Relaxed surfaces of ZnAgGaSe3 (I-42d)

Miller indices refer to the conventional cell with roughly a = 5.8 Å, c = 33.0 Å. A slab's termination, or an adsorbate's site, needn't be the most stable one. Unless it was free, the lattice is the bulk crystal's, which may come from another functional.

A (110) slab (12 Ag, 12 Ga, 36 Se and 12 Zn atoms), relaxed in r2SCAN+rVV10:
72
Lattice="8.2239 0 0 -4.112 16.5548 0 0 0 24.9844" pbc="T T F"
Se -2.258 12.361 6.578
Se 6.223 1.01 6.725
Se 6.384 6.934 7.207
Se 1.963 7.067 7.185
Se 2.092 12.677 7.345
Se 2.085 1.303 7.399
Ga 4.15 11.556 7.731
Ag -0.217 11.454 7.807
Zn 8.116 0.239 7.912
Zn 4.287 0.294 7.856
Ga 0.111 5.872 7.909
Ag 4.133 5.896 7.875
Ag -2.122 13.463 8.929
Ag 6.136 2.219 9.007
Se 4.155 9.638 9.129
Zn -2.026 8.252 9.223
Se 0.014 3.93 9.253
Zn 2.089 8.286 9.282
Ga 2.086 2.659 9.379
Se 4.122 3.939 9.539
Ga 1.97 13.798 9.46
Se -0.031 15.125 9.508
Se 0.006 9.597 9.577
Se 4.034 15.068 9.605
Se 2.193 6.886 11.337
Se 6.012 6.954 11.327
Se 2.012 1.285 11.376
Ag -0.042 5.511 11.355
Ag 4.19 10.934 11.404
Se 1.99 12.376 11.424
Se 6.177 1.269 11.522
Ga 4.133 5.442 11.453
Ga 0.004 11.011 11.538
Se -1.92 12.465 11.465
Zn -0.038 16.496 11.565
Zn 4.109 16.466 11.607
Ga 6.172 2.733 13.446
Zn 2.053 8.189 13.377
Zn 6.13 8.219 13.419
Se 4.248 4.188 13.519
Se 0.009 9.546 13.462
Ga -2.035 13.72 13.531
Ag 2.134 2.657 13.581
Se -0.066 4.098 13.56
Se 4.068 9.562 13.608
Ag 2.014 13.789 13.63
Se 4.249 15.163 13.647
Se -0.156 15.232 13.658
Se 6.174 1.319 15.407
Se 1.978 6.791 15.379
Se -2.046 12.216 15.446
Ga -0.086 5.521 15.525
Se 6.137 6.847 15.476
Ga 4.142 10.936 15.606
Zn 0.033 0.008 15.702
Se 2.07 12.207 15.732
Zn 0.03 16.529 15.761
Se 2.099 1.361 15.855
Ag -0.032 10.496 15.977
Ag 4.046 5.186 16.056
Zn 1.948 8.516 17.072
Zn -1.881 8.572 17.128
Ga 2.167 14.15 17.075
Ag -2.035 14.173 17.109
Ag 5.951 3.176 17.178
Ga 2.094 3.279 17.254
Se 0.037 4.4 17.639
Se 4.141 9.58 17.586
Se 0.217 15.212 17.778
Se 4.019 15.345 17.799
Se 0.055 9.288 18.259
Se 3.91 4.084 18.406

A (105) slab (12 Ag, 12 Ga, 36 Se and 12 Zn atoms), relaxed in r2SCAN+rVV10 with the first 26 atoms held:
72
Lattice="5.8152 0 0 -2.9076 22.0321 0 0 0 27.2094" pbc="T T F"
Se 4.458 8.647 11.27
Ag 2.908 6.604 11.57
Se 4.476 4.533 11.686
Ag 2.908 2.462 11.802
Se 4.458 0.419 12.102
Zn 0 20.577 12.232
Se 1.335 18.561 12.525
Ga 0 16.572 12.584
Se 1.454 14.666 12.692
Ag 0 12.519 12.895
Se 1.573 10.491 13.177
Zn 0 8.602 13.325
Se 1.358 6.571 13.634
Ga 0 4.596 13.676
Se 1.339 2.614 13.871
Ga 0 0.633 14.065
Se -1.55 20.69 14.107
Zn 2.908 18.659 14.417
Se -1.335 16.77 14.565
Ag 2.908 14.742 14.847
Se -1.454 12.595 15.049
Se 4.242 8.7 15.217
Ga 2.908 10.689 15.158
Zn 2.908 6.683 15.509
Se 4.458 4.809 15.64
Ag 2.908 2.766 15.939
Se -0.848 8.381 6.962
Se 4.45 4.225 7.659
Se 1.385 18.551 7.716
Ag 3.039 9.622 7.785
Ag 3.332 6.602 7.865
Se 4.443 0.328 8.051
Zn 3.296 2.376 8.528
Se 1.665 14.331 8.65
Ga 0.412 20.383 8.671
Ag 0.408 16.579 8.992
Ga -0.09 8.415 9.2
Se 1.292 10.451 9.303
Se 1.337 6.467 9.478
Ga -0.062 4.507 9.605
Zn 0.3 12.667 9.573
Se 1.298 2.475 9.768
Zn 0.051 0.406 10.055
Ag 2.419 18.525 10.108
Se -1.391 20.455 10.209
Ga 2.857 14.618 10.693
Se -1.537 16.567 10.687
Se 4.153 12.566 10.891
Zn 2.893 10.462 11.136
Se 4.489 0.647 16.063
Se 1.49 18.769 16.406
Ag -0.294 20.832 16.39
Zn 0.018 16.812 16.625
Se 1.274 14.757 16.85
Ga -0.044 12.689 17.049
Se 1.39 10.751 17.078
Se 1.509 6.819 17.53
Ag -0.454 8.786 17.621
Zn 0.048 4.825 17.699
Ga 3.285 18.944 17.914
Se 1.268 2.755 17.969
Zn 3.297 14.847 18.098
Ga 5.694 0.733 18.195
Se -1.426 16.976 18.61
Se -1.506 20.884 18.677
Ag 3.371 10.769 18.761
Se -1.268 13.073 19.047
Ga 3.311 6.897 19.067
Zn 3.286 2.846 19.223
Se 4.42 4.911 19.688
Se 4.192 0.836 19.958
Se 4.293 8.743 19.996

A (106) slab (24 Ag, 24 Ga, 72 Se and 24 Zn atoms), relaxed in r2SCAN+rVV10 with the first 48 atoms held:
144
Lattice="5.8152 0 0 0 48.1003 0 0 0 24.6545" pbc="T T F"
Se 1.358 5.64 11.203
Se 1.454 21.71 11.248
Se 1.335 41.698 11.219
Se 1.573 1.694 11.302
Zn 0 3.589 11.327
Ga 0 7.61 11.34
Se 1.339 9.601 11.327
Ga 0 11.592 11.313
Zn 0 15.614 11.327
Ag 0 19.554 11.254
Ga 0 23.617 11.313
Zn 0 27.639 11.327
Ag 0 31.579 11.254
Se 1.569 33.651 11.327
Se 1.55 37.786 11.286
Zn 0 39.664 11.327
Ga 0 43.685 11.34
Se 1.573 17.508 11.351
Se 1.335 25.604 11.435
Se 1.55 29.517 11.367
Ag 0 35.724 11.399
Se 1.454 45.593 11.406
Ag 0 47.749 11.399
Se 1.358 13.563 11.45
Se 4.242 15.539 13.22
Se 4.265 27.581 13.204
Se 4.361 43.651 13.249
Zn 2.908 1.48 13.328
Ag 2.908 5.419 13.256
Se 4.476 7.492 13.328
Se 4.458 11.626 13.288
Zn 2.908 13.505 13.328
Ga 2.908 17.526 13.342
Se 4.48 23.635 13.303
Zn 2.908 25.53 13.328
Ga 2.908 29.551 13.342
Se 4.247 31.542 13.328
Ga 2.908 33.533 13.314
Zn 2.908 37.555 13.328
Ag 2.908 41.495 13.256
Ga 2.908 45.559 13.314
Se 4.458 3.358 13.368
Ag 2.908 9.565 13.4
Se 4.361 19.434 13.407
Ag 2.908 21.59 13.4
Se 4.48 39.449 13.353
Se 4.242 47.545 13.436
Se 4.265 35.504 13.452
Se 1.362 25.924 6.666
Se 1.222 9.773 6.8
Se 1.24 13.636 6.791
Se 1.125 45.882 6.834
Se 1.771 5.991 7.038
Se 1.794 37.907 7.099
Se 1.827 42.054 7.077
Se 1.647 21.543 7.219
Se 1.602 1.598 7.293
Se 1.511 17.612 7.284
Se 1.516 29.71 7.338
Se 1.547 33.621 7.268
Ag 0.45 23.797 7.719
Ag 0.486 3.912 7.765
Zn 0.391 7.689 7.842
Ga 0.309 11.643 7.758
Ga 0.412 27.685 7.783
Ag 0.397 35.927 7.756
Ag 0.45 40.019 7.798
Zn 0.437 43.78 7.822
Ga 0.32 47.788 7.871
Ga 0.557 15.568 8.01
Zn 0.402 19.682 7.993
Zn 0.375 31.737 8
Ag 2.636 9.652 9.007
Ag 2.441 25.711 9.021
Ag 2.59 45.666 8.981
Ag 2.511 13.766 9.105
Zn 2.798 5.663 9.178
Ga 2.867 21.77 9.244
Se 4.194 31.744 9.245
Ga 2.829 33.827 9.242
Ga 2.823 37.802 9.185
Zn 2.868 41.739 9.207
Ga 2.935 1.73 9.3
Se 4.388 11.751 9.343
Se 4.404 15.656 9.325
Zn 2.933 17.642 9.29
Se 4.197 19.698 9.252
Se 4.412 27.641 9.32
Zn 2.972 29.667 9.311
Se 4.206 35.761 9.319
Se 4.244 47.778 9.277
Se 4.286 3.712 9.374
Se 4.368 7.657 9.389
Se 4.29 23.711 9.4
Se 4.293 39.724 9.426
Se 4.422 43.738 9.369
Se 1.385 1.419 15.228
Se 1.298 5.382 15.335
Zn 0.065 11.477 15.343
Se 1.504 13.502 15.334
Se 1.382 17.433 15.254
Se 1.497 25.487 15.33
Se 1.48 29.392 15.311
Se 1.461 33.486 15.265
Se 1.379 37.432 15.28
Se 1.515 45.505 15.286
Ga 5.737 7.317 15.412
Se 1.287 9.4 15.409
Ga 5.774 19.373 15.41
Se 1.29 21.445 15.402
Zn 0.025 23.501 15.364
Ga 0.027 39.413 15.354
Se 1.337 41.466 15.377
Zn 5.776 47.505 15.448
Ga 5.73 3.342 15.47
Ag 5.418 27.377 15.549
Zn 5.706 35.48 15.477
Ag 5.349 15.432 15.634
Ag 5.544 31.491 15.648
Ag 5.497 43.577 15.674
Ga 3.465 25.576 16.645
Zn 3.283 9.406 16.655
Zn 3.31 21.461 16.662
Zn 3.298 33.454 16.812
Ga 3.227 41.456 16.783
Zn 3.345 45.464 16.833
Ag 3.358 1.124 16.856
Ag 3.305 5.216 16.899
Ga 3.32 13.458 16.871
Ag 3.357 17.346 16.936
Ga 3.216 29.5 16.897
Ag 3.393 37.232 16.89
Se 4.424 11.433 17.317
Se 4.455 7.522 17.387
Se 4.555 19.6 17.436
Se 4.419 23.531 17.371
Se 4.509 39.546 17.362
Se 4.702 3.237 17.556
Se 4.678 35.153 17.617
Se 4.734 47.19 17.577
Se 4.032 43.361 17.82
Se 4.148 27.508 17.864
Se 4.129 31.37 17.854
Se 4.269 15.219 17.988

A (001) slab (4 Ag, 4 Ga, 12 Se and 4 Zn atoms), relaxed in r2SCAN+rVV10 with the first 10 atoms held:
24
Lattice="5.8152 0 0 0 5.8152 0 0 0 30.9548" pbc="T T F"
Ga 0 0 12.699
Ag 2.908 2.908 12.818
Se 4.458 1.335 14.155
Se 1.358 4.48 14.155
Zn 2.908 0 15.477
Zn 0 2.908 15.477
Se 1.573 1.55 16.799
Se 4.242 4.265 16.799
Ag 0 0 18.137
Ga 2.908 2.908 18.255
Se 4.381 1.769 8.368
Se 1.435 4.046 8.368
Zn 0 0 8.519
Ag 2.908 0 9.631
Ga 0 2.908 9.949
Se 1.359 1.416 11.299
Se 4.457 4.399 11.299
Se 4.339 1.537 19.647
Se 1.476 4.278 19.647
Ga 0 2.908 20.993
Ag 2.908 0 21.298
Zn 0 0 22.614
Se 1.416 1.745 22.592
Se 4.4 4.07 22.592

A (001) slab (4 Ag, 4 Ga, 12 Se and 4 Zn atoms), relaxed in r2SCAN+rVV10:
24
Lattice="5.8152 0 0 0 5.8152 0 0 0 30.9548" pbc="T T F"
Se 1.569 2.036 6.725
Ag 0.83 0.28 8.359
Ga 2.547 2.523 8.681
Se 4.319 1.386 9.822
Se 1.524 4.263 10.006
Zn 5.684 2.876 11.219
Zn 2.951 5.804 11.335
Se 1.283 1.352 12.569
Se 4.43 4.377 12.667
Ag 2.838 2.814 14.019
Ga 5.813 5.779 14.07
Se 4.361 1.293 15.477
Se 1.454 4.472 15.477
Ag 0.07 2.814 16.936
Ga 2.91 5.779 16.885
Se 4.292 4.377 18.288
Se 1.624 1.352 18.386
Zn 5.772 5.804 19.62
Zn 3.039 2.876 19.736
Se 1.384 4.263 20.949
Se 4.403 1.386 21.133
Ga 0.36 2.523 22.274
Ag 2.077 0.28 22.595
Se 1.339 2.036 24.229

A (110) slab (20 Ag, 20 Ga, 60 Se and 20 Zn atoms), relaxed in r2SCAN+rVV10 with the first 48 atoms held:
120
Lattice="8.2239 0 0 -4.112 16.5548 0 0 0 33.2083" pbc="T T F"
Se 4.193 4.139 13.439
Se 0.016 9.599 13.368
Ag 2.056 2.66 13.52
Ga 6.168 2.778 13.52
Zn -2.056 8.277 13.52
Zn 2.056 8.277 13.52
Ga -2.056 13.777 13.52
Ag 2.056 13.895 13.52
Se -0.152 15.233 13.536
Se 4.264 15.233 13.504
Se -0.081 4.139 13.601
Se 4.096 9.599 13.672
Se 6.152 1.322 15.424
Se -2.137 12.416 15.495
Zn 0 0 15.576
Zn 4.112 0 15.576
Ga 0 5.499 15.576
Ag 4.112 5.618 15.576
Se 1.904 6.955 15.56
Se 6.32 6.955 15.592
Ag 0 10.937 15.576
Ga 4.112 11.055 15.576
Se 2.072 1.322 15.728
Se 2.137 12.416 15.657
Se 4.128 9.599 17.48
Ag 6.168 2.66 17.632
Ga 2.056 2.778 17.632
Se 0.081 4.139 17.551
Zn -2.056 8.277 17.632
Zn 2.056 8.277 17.632
Ga 2.056 13.777 17.632
Ag -2.056 13.895 17.632
Se 0.152 15.233 17.616
Se 3.96 15.233 17.648
Se 4.031 4.139 17.713
Se -0.016 9.599 17.784
Se 2.04 1.322 19.536
Se 1.975 12.416 19.607
Zn 0 0 19.688
Zn 4.112 0 19.688
Ga 4.112 5.499 19.688
Ag 0 5.618 19.688
Se 2.208 6.955 19.704
Se 6.016 6.955 19.672
Ag 4.112 10.937 19.688
Ga 0 11.055 19.688
Se 6.184 1.322 19.84
Se -1.975 12.416 19.769
Se -2.284 12.389 6.57
Se 6.211 1.132 6.701
Se 6.379 7.015 7.222
Se 1.949 7.142 7.218
Se 2.083 1.402 7.34
Se 2.092 12.691 7.294
Ga 4.138 11.562 7.727
Zn 8.116 0.329 7.847
Zn 4.276 0.372 7.806
Ag 4.126 5.97 7.844
Ag -0.221 11.494 7.758
Ga 0.097 5.935 7.914
Ag -2.11 13.483 8.931
Ag 6.141 2.285 9.012
Se 4.144 9.672 9.165
Ga 2.095 2.75 9.325
Se 0.014 4.006 9.276
Zn -2.036 8.287 9.274
Zn 2.084 8.305 9.353
Ga 1.976 13.85 9.391
Se -0.026 15.179 9.439
Se 4.13 4.022 9.502
Se 0.001 9.638 9.529
Se 4.034 15.133 9.512
Se 2.022 1.341 11.29
Ga 4.139 5.493 11.439
Ag -0.023 5.573 11.388
Se 2.205 6.951 11.446
Se 6.018 7.006 11.397
Se 1.989 12.425 11.354
Zn 4.087 0.01 11.482
Zn 8.217 0.002 11.486
Se 6.178 1.352 11.536
Ag 4.167 10.949 11.455
Ga 0 11.07 11.459
Se -1.947 12.492 11.464
Ga 6.168 2.792 21.75
Se 4.221 4.214 21.745
Zn 2.049 8.279 21.722
Zn 6.143 8.288 21.726
Se 0.01 9.629 21.673
Ag 2.111 2.671 21.753
Ga -2.028 13.77 21.769
Ag 2.033 13.85 21.821
Se 4.261 15.228 21.762
Se -0.15 15.284 21.811
Se -0.067 4.147 21.854
Se 4.078 9.619 21.918
Se 6.169 1.36 23.679
Se 1.978 6.855 23.696
Se -2.038 12.299 23.706
Ga -0.08 5.573 23.817
Se 6.142 6.901 23.769
Zn 0.028 0.028 23.855
Zn 4.132 0.01 23.934
Ga 4.151 11.027 23.884
Se 2.07 12.284 23.932
Se 2.088 1.394 24.043
Ag -0.027 10.562 24.196
Ag 4.058 5.206 24.277
Ga 2.153 14.213 25.294
Zn -1.892 8.649 25.402
Zn 1.948 8.606 25.361
Ag -2.042 14.248 25.364
Ag 5.947 3.216 25.45
Ga 2.082 3.285 25.481
Se 0.036 4.414 25.914
Se 4.139 9.679 25.869
Se 0.211 15.292 25.986
Se 4.005 15.419 25.99
Se 0.043 9.41 26.507
Se 3.884 4.112 26.638
